Relaxed structures: LiO2

Films of LiO2 were cut with (001) or (100) faces. Each has the bulk's composition, and bare surfaces. The in-plane lattice was held at the bulk's, and all atoms relaxed.

LiO2 (Pbca), relaxed in PBEsol (VASP):
{"group": "Pbca", "cell": {"a": 5.115, "b": 5.988, "c": 7.364}, "sites": [["Li", "8c", 0.0876, 0.1996, 0.1211], ["O", "8c", 0.0877, 0.5074, 0.8377], ["O", "8c", 0.2421, 0.0413, 0.4787]]}

The (001) surface of LiO2 (Pbca), 11.0 Å film, relaxed in PBEsol (VASP):
36
Lattice="5.1156 0 0 0 5.9885 0 0 0 22.75" pbc="T T F"
O 2.85 0.041 6.458
O 4.824 3.036 6.458
Li 0.337 1.283 7.022
Li 2.22 4.278 7.022
O 3.732 0.246 7.436
O 3.942 3.24 7.436
O 1.29 2.791 7.867
O 1.268 5.786 7.867
Li 2.999 1.8 8.545
Li 4.674 4.794 8.545
O 2.093 0.054 8.905
O 0.465 3.048 8.905
O 4.682 0.041 10.17
O 2.991 3.035 10.17
Li 0.48 1.797 10.482
Li 2.078 4.791 10.482
O 3.796 2.75 11.198
O 3.878 5.745 11.198
O 1.238 0.244 11.552
O 1.32 3.238 11.552
Li 3.038 1.198 12.268
Li 4.636 4.192 12.268
O 2.124 2.954 12.58
O 0.434 5.948 12.58
O 4.651 2.941 13.845
O 3.023 5.935 13.845
Li 0.441 1.195 14.205
Li 2.116 4.189 14.205
O 3.848 0.203 14.883
O 3.825 3.197 14.883
O 1.174 2.749 15.314
O 1.384 5.743 15.314
Li 2.895 1.711 15.728
Li 4.778 4.705 15.728
O 0.292 2.953 16.292
O 2.266 5.947 16.292

The (100) surface of LiO2 (Pbca), 7.7 Å film, relaxed in PBEsol (VASP):
36
Lattice="5.9885 0 0 0 7.3633 0 0 0 19.7962" pbc="T T F"
O 2.956 2.45 6.644
O 0.039 6.132 6.644
O 0.031 3.52 6.941
O 2.963 7.202 6.941
Li 4.421 1.152 7.003
Li 4.562 4.833 7.003
Li 1.558 1.16 7.429
O 3.029 3.599 7.388
Li 1.436 4.841 7.429
O 5.954 7.281 7.388
O 5.907 2.391 7.588
O 3.075 6.073 7.588
O 3.202 0.974 8.756
O 5.781 4.656 8.756
Li 3.803 2.849 9.068
Li 5.18 6.531 9.068
O 5.557 3.536 9.443
O 3.426 7.217 9.443
O 2.562 3.536 10.353
O 0.432 7.217 10.353
Li 0.809 2.849 10.728
Li 2.185 6.531 10.728
O 0.208 0.974 11.041
O 2.786 4.656 11.041
O 2.913 2.391 12.209
O 0.081 6.073 12.209
Li 4.552 1.16 12.367
O 0.035 3.599 12.408
Li 4.431 4.841 12.367
O 2.959 7.281 12.408
Li 1.427 1.152 12.794
Li 1.568 4.833 12.794
O 3.025 3.52 12.855
O 5.957 7.202 12.855
O 5.95 2.45 13.152
O 3.033 6.132 13.152

The (100) surface of LiO2 (Pbca), 7.7 Å film, relaxed in r2SCAN (VASP):
36
Lattice="5.9452 0 0 0 7.3691 0 0 0 19.7962" pbc="T T F"
O 2.927 2.434 6.647
O 0.046 6.118 6.647
Li 4.388 1.155 7.036
O 0.03 3.507 6.985
Li 4.53 4.839 7.036
O 2.943 7.191 6.985
O 3.004 3.576 7.401
O 5.913 7.261 7.401
Li 1.544 1.143 7.476
Li 1.429 4.828 7.476
O 5.866 2.386 7.654
O 3.051 6.071 7.654
O 3.18 1 8.787
O 5.738 4.685 8.787
Li 3.796 2.863 9.077
Li 5.121 6.548 9.077
O 5.505 3.583 9.504
O 3.413 7.268 9.504
O 2.532 3.583 10.292
O 0.44 7.268 10.292
Li 0.824 2.863 10.72
Li 2.149 6.548 10.72
O 0.207 1 11.009
O 2.766 4.685 11.009
O 2.894 2.386 12.143
O 0.079 6.071 12.143
Li 4.516 1.143 12.32
Li 4.402 4.828 12.32
O 0.032 3.576 12.395
O 2.941 7.261 12.395
Li 1.416 1.155 12.761
O 3.002 3.507 12.811
Li 1.557 4.839 12.761
O 5.916 7.191 12.811
O 5.9 2.434 13.149
O 3.018 6.118 13.149
